Relaxed surfaces of CrWSi4 (P6422)

Miller indices refer to the conventional cell with roughly a = 4.5 Å, c = 12.9 Å. A slab's termination, or an adsorbate's site, needn't be the most stable one. Unless it was free, the lattice is the bulk crystal's, which may come from another functional.

A (0001) slab (3 Cr, 12 Si and 3 W atoms), relaxed in r2SCAN with the first 6 atoms held:
18
Lattice="4.4995 0 0 -2.2497 3.8966 0 0 0 25.5046" pbc="T T F"
Si 3.365 0.655 11.676
W 1.125 1.948 11.676
Si -1.116 3.242 11.676
Si 1.081 0.624 13.829
Cr -1.125 1.948 13.829
Si 1.169 3.273 13.829
Si 1.187 0.625 7.326
Si 1.063 3.272 7.326
W -1.125 1.948 7.516
Si 0.026 1.231 9.515
Si 2.223 2.666 9.515
Cr 2.25 0 9.56
W 2.25 0 15.96
Si -0.026 1.28 15.987
Si 2.276 2.617 15.987
Cr 1.125 1.948 17.917
Si 3.341 0.639 18.206
Si -1.091 3.258 18.206

A (11-22) slab (15 Cr, 60 Si and 15 W atoms), relaxed in r2SCAN:
90
Lattice="7.7933 0 0 0 13.6788 0 0 0 24.0297" pbc="T T F"
Si 7.085 1.649 7.357
Si 4.51 1.662 7.381
Si 0.513 8.53 7.444
Si 3.303 8.563 7.4
W 1.933 1.663 7.538
Si 1.446 6.293 7.63
Si 2.472 12.875 7.625
Si 5.448 12.999 7.565
Si 6.437 6.085 7.65
Cr 5.844 8.577 7.671
W 3.923 6.178 7.838
Si 0.543 3.648 8.036
Si 3.327 3.725 7.96
Si 4.531 10.627 7.992
Si 7.145 10.637 7.957
Cr 0.014 13.04 7.963
W 1.918 10.537 8.141
Cr 5.827 3.659 8.231
Si 3.232 0.885 9.48
Si 7.165 7.774 9.478
W 5.828 0.933 9.583
Si 0.663 0.976 9.572
Cr 1.958 7.793 9.58
Si 4.524 7.779 9.599
W 0.043 5.349 9.818
Si 2.612 5.347 9.803
Si 6.549 12.204 9.848
Si 5.211 5.378 9.878
Si 1.247 12.233 9.9
Cr 3.935 12.193 9.889
Si 4.454 2.993 10.139
Si 0.629 9.824 10.194
Si 3.241 9.833 10.191
Cr 1.935 2.978 10.279
Si 7.151 2.955 10.286
W 5.845 9.834 10.253
Si 3.269 7.018 11.614
Cr 5.858 7.026 11.641
W 1.956 0.182 11.68
Si 4.543 0.195 11.675
Si 7.141 0.162 11.677
Si 0.621 7.005 11.684
Si 1.316 4.619 12.015
W 3.907 4.619 12.015
Si 6.505 4.619 12.015
Cr 0.009 11.459 12.015
Si 2.668 11.459 12.015
Si 5.154 11.459 12.015
Si 0.621 2.233 12.345
W 1.956 9.057 12.35
Si 3.269 2.221 12.416
Cr 5.858 2.213 12.388
Si 4.543 9.044 12.355
Si 7.141 9.077 12.353
Si 7.151 6.284 13.744
Cr 1.935 6.261 13.751
Si 0.629 13.093 13.835
Si 3.241 13.084 13.839
W 5.845 13.084 13.777
Si 4.454 6.246 13.891
Si 1.247 10.684 14.13
Cr 3.935 10.725 14.141
W 0.043 3.89 14.212
Si 2.612 3.892 14.227
Si 5.211 3.86 14.152
Si 6.549 10.713 14.182
Cr 1.958 1.445 14.45
Si 4.524 1.46 14.43
W 5.828 8.305 14.447
Si 0.663 8.262 14.458
Si 3.232 8.354 14.55
Si 7.165 1.464 14.552
Cr 5.827 5.58 15.798
W 1.918 12.38 15.889
Si 0.543 5.591 15.994
Si 4.531 12.291 16.038
Si 3.327 5.514 16.069
Cr 0.014 9.878 16.067
Si 7.145 12.281 16.073
W 3.923 3.061 16.192
Cr 5.844 0.662 16.359
Si 1.446 2.946 16.4
Si 6.437 3.154 16.38
Si 2.472 10.042 16.405
W 1.933 7.575 16.492
Si 5.448 9.918 16.465
Si 0.513 0.709 16.585
Si 3.303 0.676 16.63
Si 4.51 7.576 16.649
Si 7.085 7.589 16.672

A (10-12) slab (12 Cr, 48 Si and 12 W atoms), relaxed in r2SCAN:
72
Lattice="4.4995 0 0 0 15.0864 0 0 0 28.0767" pbc="T T F"
Si 1.204 5.322 7.386
Si 1.013 7.677 7.422
Si 0.05 10.124 7.908
Si 2.324 2.382 7.985
Si 3.369 7.068 8.271
Si 1.052 14.644 8.439
W 3.407 4.624 8.518
Cr 1.071 12.2 8.708
W 2.256 9.28 9.001
Cr 0.053 1.737 9.11
Si 1.144 3.899 9.49
Si 3.362 11.482 9.488
W 3.37 13.957 9.614
Cr 1.144 6.432 9.697
Si 2.256 1.07 10.007
Si 4.476 8.577 10.031
Si 3.381 3.235 10.669
Si 3.327 5.742 10.716
Si 1.022 10.774 10.658
Si 1.12 13.308 10.751
Si 2.262 7.939 11.23
Si 0 0.346 11.28
W 1.144 2.522 11.815
Si 1.176 5.043 11.763
Cr 3.372 10.061 11.82
Si 3.366 12.573 11.774
W 0.007 7.224 12.38
Cr 2.251 14.768 12.388
Si 3.375 1.86 12.908
Cr 3.389 4.361 12.927
Si 1.173 9.38 12.936
W 1.123 11.9 12.934
Si 4.488 14.111 13.421
Si 2.253 6.527 13.482
Si 1.128 1.17 14.044
Si 3.326 8.723 14.021
Si 3.377 11.226 14.033
Si 1.076 3.673 14.056
Si 0.003 5.869 14.595
Si 2.239 13.37 14.656
W 3.372 0.495 15.142
Si 3.422 3.015 15.141
Cr 1.139 8.035 15.15
Si 1.125 10.535 15.169
W 2.257 5.172 15.697
Cr 0.001 12.714 15.689
Cr 1.122 2.335 16.256
Si 3.426 7.353 16.314
W 3.394 9.873 16.262
Si 1.116 14.909 16.303
Si 0.013 4.457 16.846
Si 2.25 12.049 16.797
Si 3.37 14.174 17.326
Si 3.272 1.622 17.418
Si 1.078 6.653 17.361
Si 1.131 9.161 17.407
Si 2.227 3.818 18.045
Si 0.006 11.325 18.07
Cr 3.394 5.964 18.38
W 1.12 13.525 18.463
Si 1.113 0.914 18.588
Si 3.394 8.496 18.587
Cr 2.303 10.658 18.967
W 0.006 3.116 19.076
Cr 3.321 0.196 19.369
W 1.157 7.771 19.558
Si 3.302 12.838 19.638
Si 1.12 5.328 19.806
Si 0.075 10.013 20.091
Si 2.3 2.272 20.169
Si 3.263 4.719 20.655
Si 3.454 7.073 20.691

A (10-11) slab (18 Cr, 72 Si and 18 W atoms), relaxed in r2SCAN:
108
Lattice="4.4995 0 0 0 26.985 0 0 0 25.9318" pbc="T T F"
Si 3.391 1.857 7.355
Si 1.095 15.198 7.36
Cr 2.234 3.934 7.721
Si 4.486 10.835 7.933
Si 0.981 8.357 8.026
Si 3.212 21.906 8.02
Si 2.259 24.425 7.959
Cr 1.058 12.993 8.187
Cr 3.294 26.602 8.252
Si 4.499 3.819 8.55
Si 1.344 6.06 8.481
Si 3.588 19.665 8.536
W 3.393 15.034 8.6
Si 2.247 17.236 8.593
W 1.198 1.539 8.659
Si 3.377 7.982 9.038
Si 1.141 21.516 9.023
Si 3.353 12.572 9.124
W 2.225 10.295 9.186
W 4.472 23.832 9.203
Si 1.092 26.095 9.207
W 1.176 19.13 9.805
Si 3.421 1.187 9.948
W 3.412 5.646 9.904
Si 1.135 14.659 9.852
Si 0.023 16.867 9.858
Si 2.276 3.365 10.003
Si 4.451 9.887 10.374
Si 1.01 12.17 10.432
Si 2.208 23.405 10.388
Cr 1.106 7.664 10.527
Cr 3.371 21.188 10.536
Si 3.27 25.691 10.484
Si 3.378 14.219 11.041
Si 3.427 18.772 11.011
Si 1.151 0.742 11.13
Si 1.146 5.278 11.087
Cr 2.281 16.499 11.078
Cr 0.029 3.013 11.151
Si 2.23 9.576 11.679
Cr 3.358 11.787 11.707
Si 1.088 20.835 11.699
Si 4.488 23.081 11.694
Si 3.308 7.327 11.75
Cr 1.128 25.296 11.764
Si 0.019 16.137 12.225
W 1.128 13.857 12.321
Si 1.153 18.386 12.284
W 3.397 0.372 12.403
Si 2.269 2.638 12.361
Si 3.386 4.895 12.363
Si 3.425 20.438 12.918
Si 1.155 6.942 12.964
W 4.481 9.181 12.966
Si 1.155 11.419 12.968
W 2.241 22.673 12.966
Si 3.425 24.908 13.014
W 3.397 17.989 13.529
W 1.128 4.504 13.611
Si 3.386 13.466 13.568
Si 2.269 15.723 13.571
Si 1.153 26.96 13.648
Si 0.019 2.224 13.706
Cr 3.358 6.574 14.225
Si 3.308 11.034 14.181
Cr 1.128 20.05 14.168
Si 4.488 22.265 14.238
Si 1.088 24.511 14.233
Si 2.23 8.785 14.253
Si 1.146 13.083 14.844
Cr 0.029 15.348 14.78
Si 1.151 17.619 14.802
Cr 2.281 1.862 14.854
Si 3.378 4.143 14.891
Si 3.427 26.574 14.921
Cr 1.106 10.697 15.405
Si 3.27 19.655 15.448
Cr 3.371 24.158 15.396
Si 1.01 6.191 15.5
Si 2.208 21.941 15.544
Si 4.451 8.474 15.557
Si 2.276 14.997 15.929
W 3.412 12.716 16.028
Si 3.421 17.174 15.984
Si 0.023 1.494 16.074
Si 1.135 3.702 16.08
W 1.176 26.216 16.126
W 2.225 8.066 16.746
Si 1.092 19.251 16.724
W 4.472 21.514 16.729
Si 3.353 5.79 16.808
Si 3.377 10.379 16.894
Si 1.141 23.83 16.909
Si 2.247 1.125 17.338
W 3.393 3.327 17.332
W 1.198 16.822 17.272
Si 4.499 14.543 17.382
Si 3.588 25.682 17.396
Si 1.344 12.301 17.451
Cr 1.058 5.368 17.745
Cr 3.294 18.744 17.68
Si 0.981 10.005 17.905
Si 3.212 23.44 17.912
Si 4.486 7.526 17.999
Si 2.259 20.921 17.973
Cr 2.234 14.427 18.211
Si 1.095 3.163 18.572
Si 3.391 16.504 18.577

A (11-21) slab (30 Cr, 120 Si and 30 W atoms), relaxed in r2SCAN:
180
Lattice="7.7933 0 0 0 26.224 0 0 0 25.8218" pbc="T T F"
Si 2.606 5.717 7.252
Si 5.17 6.285 7.339
W 7.776 5.962 7.503
Si 3.155 1.547 7.742
Si 4.553 14.587 7.729
Si 7.177 14.607 7.729
Si 0.564 1.527 7.758
W 5.769 1.597 7.908
W 1.992 14.644 7.863
Si 4.363 3.669 8.071
Si 7.173 3.653 8.066
Si 0.651 16.741 8.085
Si 3.379 16.754 8.112
Cr 1.88 3.613 8.299
Si 5.52 12.312 8.261
Cr 5.88 16.591 8.294
Si 1.52 25.497 8.3
Si 2.533 12.248 8.387
Si 6.33 25.408 8.38
Cr 0.092 12.425 8.666
Cr 3.882 25.607 8.678
Si 3.415 7.926 8.751
Si 0.583 7.958 8.774
Si 4.379 21.049 8.795
Si 7.136 21.059 8.783
Cr 5.894 7.925 8.995
Si 7.196 10.07 9.023
Cr 1.891 21.142 9.034
Si 3.211 23.222 9.018
Si 4.594 10.08 9.07
Si 0.585 23.223 9.052
W 1.993 9.997 9.226
W 5.779 23.157 9.215
Si 2.523 18.719 9.278
Si 5.234 18.796 9.291
W 7.772 18.713 9.498
Si 6.475 5.541 9.576
W 3.884 5.587 9.644
Si 1.288 5.658 9.595
Si 3.286 14.205 9.917
Si 7.092 1.13 9.95
W 1.895 1.181 10.042
Si 4.52 1.226 10.03
W 5.878 14.218 10.002
Si 0.704 14.288 9.996
Si 0.539 3.311 10.303
Cr 1.97 16.36 10.327
Si 4.546 16.378 10.252
Si 7.175 16.363 10.336
Si 3.224 3.285 10.429
Cr 5.803 3.303 10.421
Cr 3.986 11.943 10.71
Si 6.62 11.917 10.664
Si 1.315 11.962 10.715
Cr 0.002 25.076 10.698
Si 2.632 25.073 10.664
Si 5.12 25.107 10.712
Si 3.232 20.646 10.938
Si 7.229 7.508 10.994
Si 0.604 20.659 11.039
Cr 5.82 20.662 11.023
Cr 1.985 7.485 11.106
Si 4.553 7.518 11.116
Si 7.101 22.782 11.345
Si 0.688 9.633 11.38
Si 3.282 9.639 11.36
W 5.889 9.646 11.423
W 1.91 22.8 11.403
Si 4.493 22.77 11.351
Si 1.297 18.325 11.661
W 3.887 18.327 11.695
Si 6.468 18.346 11.671
Si 2.576 5.191 11.885
Si 5.19 5.212 11.88
W 7.783 5.198 11.88
Si 0.61 0.786 12.222
Si 3.208 0.754 12.23
W 5.818 0.781 12.233
W 1.993 13.884 12.198
Si 4.583 13.885 12.191
Si 7.178 13.859 12.195
Si 0.643 16.022 12.466
Cr 5.866 16.004 12.51
Cr 1.92 2.887 12.617
Si 4.479 2.904 12.57
Si 3.308 16.005 12.559
Si 7.145 2.896 12.66
Cr 0.064 11.568 12.911
Si 2.733 11.568 12.911
Si 5.219 11.568 12.911
Si 1.232 24.68 12.911
Cr 3.875 24.68 12.911
Si 6.538 24.68 12.911
Cr 1.92 20.249 13.204
Si 7.145 20.24 13.162
Si 3.308 7.131 13.263
Cr 5.866 7.132 13.312
Si 4.479 20.232 13.252
Si 0.643 7.114 13.356
W 1.993 9.252 13.623
Si 4.583 9.251 13.63
Si 7.178 9.277 13.627
Si 0.61 22.35 13.599
Si 3.208 22.382 13.592
W 5.818 22.355 13.588
Si 2.576 17.945 13.937
Si 5.19 17.924 13.941
W 7.783 17.938 13.942
W 3.887 4.809 14.127
Si 1.297 4.811 14.161
Si 6.468 4.79 14.151
W 1.91 0.336 14.419
Si 0.688 13.503 14.442
W 5.889 13.49 14.399
Si 4.493 0.366 14.471
Si 7.101 0.354 14.477
Si 3.282 13.497 14.461
Si 4.553 15.618 14.706
Cr 1.985 15.651 14.716
Si 0.604 2.477 14.783
Cr 5.82 2.474 14.799
Si 7.229 15.628 14.828
Si 3.232 2.49 14.884
Si 1.315 11.174 15.107
Cr 3.986 11.193 15.112
Cr 0.002 24.284 15.124
Si 5.12 24.253 15.11
Si 6.62 11.219 15.158
Si 2.632 24.287 15.158
Cr 5.803 19.833 15.401
Si 3.224 19.851 15.393
Cr 1.97 6.776 15.495
Si 7.175 6.773 15.486
Si 0.539 19.825 15.519
Si 4.546 6.758 15.57
Si 0.704 8.848 15.826
W 5.878 8.918 15.82
Si 4.52 21.91 15.792
W 1.895 21.955 15.779
Si 3.286 8.931 15.905
Si 7.092 22.006 15.871
Si 1.288 17.478 16.227
W 3.884 17.549 16.178
Si 6.475 17.595 16.245
W 7.772 4.423 16.323
Si 5.234 4.34 16.53
Si 2.523 4.417 16.543
W 1.993 13.139 16.596
W 5.779 26.203 16.607
Cr 1.891 1.994 16.788
Si 4.594 13.056 16.752
Si 7.196 13.066 16.799
Cr 5.894 15.211 16.826
Si 0.585 26.137 16.77
Si 3.211 26.138 16.804
Si 4.379 2.087 17.027
Si 7.136 2.077 17.039
Si 0.583 15.178 17.048
Si 3.415 15.21 17.071
Cr 3.882 23.753 17.143
Cr 0.092 10.711 17.156
Si 2.533 10.888 17.434
Si 6.33 23.952 17.441
Cr 5.88 6.545 17.527
Cr 1.88 19.523 17.523
Si 1.52 23.863 17.522
Si 5.52 10.825 17.56
Si 0.651 6.395 17.737
Si 3.379 6.382 17.71
Si 4.363 19.467 17.751
Si 7.173 19.483 17.756
W 5.769 21.539 17.914
W 1.992 8.492 17.958
Si 4.553 8.549 18.093
Si 7.177 8.529 18.093
Si 0.564 21.609 18.064
Si 3.155 21.589 18.08
W 7.776 17.174 18.319
Si 5.17 16.851 18.483
Si 2.606 17.419 18.57

A (11-20) slab (30 Cr, 120 Si and 30 W atoms), relaxed in r2SCAN:
180
Lattice="7.7933 0 0 0 25.8351 0 0 0 26.0769" pbc="T T F"
Si 4.566 2.136 7.456
Si 7.187 2.155 7.452
Si 0.659 4.31 7.479
Si 3.4 4.331 7.5
Si 4.393 8.587 7.5
Si 7.134 8.608 7.479
Si 0.606 10.762 7.452
Si 3.227 10.782 7.456
W 2.006 2.222 7.583
W 5.787 10.696 7.583
Cr 5.893 4.202 7.718
Cr 1.9 8.715 7.718
Si 2.254 12.927 8.336
Si 5.539 25.826 8.336
Si 2.537 6.42 8.364
Si 5.256 6.498 8.364
Si 2.62 19.08 8.35
Si 5.173 19.673 8.35
Si 5.247 12.973 8.476
Si 2.546 25.78 8.476
W 0 6.459 8.581
W 0 19.376 8.557
Cr 0.106 0.167 8.719
Cr 7.687 12.75 8.719
Si 0.586 15.028 9.427
Si 7.207 23.725 9.427
Si 3.191 15.005 9.461
Si 4.376 17.181 9.51
Si 7.202 17.168 9.468
Si 0.591 21.584 9.468
Si 3.417 21.572 9.51
Si 4.602 23.748 9.461
W 5.795 15.066 9.638
W 1.998 23.687 9.638
Si 3.297 2.121 9.682
Si 0.715 2.21 9.746
Si 4.551 4.313 9.686
Si 3.242 8.605 9.686
Si 7.078 10.708 9.746
Si 4.496 10.796 9.682
Cr 1.893 17.159 9.71
Cr 5.9 21.594 9.71
W 5.888 2.147 9.765
Cr 1.979 4.303 9.761
Si 7.187 4.302 9.785
Si 0.606 8.616 9.785
Cr 5.814 8.615 9.761
W 1.905 10.771 9.765
Si 6.489 19.307 10.657
Si 1.305 19.445 10.657
W 3.897 19.376 10.72
Si 1.333 0.031 10.815
Cr 3.997 0.019 10.809
Si 1.31 6.445 10.789
W 3.897 6.459 10.815
Si 6.483 6.473 10.789
Si 1.155 12.938 10.768
Cr 3.796 12.898 10.809
Si 6.46 12.886 10.815
Si 6.638 25.815 10.768
Si 0.559 17.246 11.736
Si 7.234 21.506 11.736
Si 4.501 15.073 11.799
Si 7.098 15.084 11.82
Si 0.695 23.669 11.82
Si 3.292 23.68 11.799
Si 0.65 4.319 11.947
Si 7.143 8.598 11.947
W 1.895 15.058 11.856
Si 3.227 17.216 11.864
Cr 5.797 17.243 11.867
Cr 1.996 21.509 11.867
Si 4.566 21.537 11.864
W 5.898 23.695 11.856
Si 7.187 2.142 11.986
W 2.003 2.17 11.986
Si 4.591 2.174 11.979
Si 3.314 4.323 12.038
Cr 5.877 4.311 11.98
Cr 1.917 8.606 11.98
Si 4.479 8.595 12.038
Si 3.202 10.743 11.979
W 5.791 10.748 11.986
Si 0.606 10.775 11.986
Cr 0.075 0 13.038
Si 2.755 0 13.038
Si 5.242 0 13.038
Si 2.552 12.918 13.038
Si 5.038 12.918 13.038
Cr 7.718 12.918 13.038
W 0 19.376 12.984
Si 2.589 19.363 12.983
Si 5.204 19.389 12.983
Si 5.204 6.446 13.094
W 0 6.459 13.093
Si 2.589 6.472 13.094
Si 4.479 17.24 14.039
Si 3.314 21.512 14.039
Si 0.606 15.06 14.091
Si 3.202 15.092 14.098
W 5.791 15.088 14.091
Cr 1.917 17.229 14.097
Si 7.143 17.237 14.13
Si 0.65 21.516 14.13
Cr 5.877 21.524 14.097
W 2.003 23.665 14.091
Si 4.591 23.661 14.098
Si 7.187 23.693 14.091
W 5.898 2.14 14.221
Cr 1.996 4.326 14.21
Si 4.566 4.299 14.213
Si 3.227 8.619 14.213
Cr 5.797 8.592 14.21
W 1.895 10.777 14.221
Si 0.695 2.166 14.257
Si 3.292 2.155 14.278
Si 7.234 4.329 14.341
Si 0.559 8.589 14.341
Si 4.501 10.762 14.278
Si 7.098 10.751 14.257
Si 6.638 0.02 15.308
Si 1.155 12.897 15.308
Cr 3.796 12.937 15.268
Si 6.46 12.949 15.262
Si 1.31 19.39 15.288
W 3.897 19.376 15.262
Si 6.483 19.363 15.288
Si 1.333 25.804 15.262
Cr 3.997 25.816 15.268
Si 1.305 6.39 15.42
W 3.897 6.459 15.357
Si 6.489 6.528 15.42
W 1.905 15.064 16.312
Si 7.078 15.127 16.331
Si 0.606 17.219 16.292
Cr 5.814 17.221 16.316
Cr 1.979 21.532 16.316
Si 7.187 21.533 16.292
Si 0.715 23.626 16.331
W 5.888 23.688 16.312
W 1.998 2.148 16.439
Cr 5.9 4.241 16.367
Cr 1.893 8.676 16.367
W 5.795 10.769 16.439
Si 4.496 15.039 16.395
Si 3.242 17.23 16.391
Si 4.551 21.523 16.391
Si 3.297 23.714 16.395
Si 4.602 2.087 16.616
Si 7.207 2.11 16.65
Si 0.591 4.251 16.609
Si 3.417 4.263 16.567
Si 4.376 8.655 16.567
Si 7.202 8.667 16.609
Si 0.586 10.807 16.65
Si 3.191 10.83 16.616
Cr 7.687 13.085 17.358
Cr 0.106 25.668 17.358
W 0 6.459 17.52
W 0 19.376 17.496
Si 2.546 0.055 17.601
Si 5.247 12.862 17.601
Si 5.539 0.009 17.741
Si 5.173 6.162 17.727
Si 2.62 6.755 17.727
Si 2.254 12.908 17.741
Si 5.256 19.337 17.713
Si 2.537 19.415 17.713
Cr 1.9 17.12 18.359
Cr 5.893 21.633 18.359
W 5.787 15.139 18.494
W 2.006 23.613 18.494
Si 0.606 15.073 18.625
Si 3.227 15.053 18.621
Si 4.393 17.248 18.577
Si 7.134 17.227 18.598
Si 0.659 21.525 18.598
Si 3.4 21.504 18.577
Si 4.566 23.699 18.621
Si 7.187 23.68 18.625
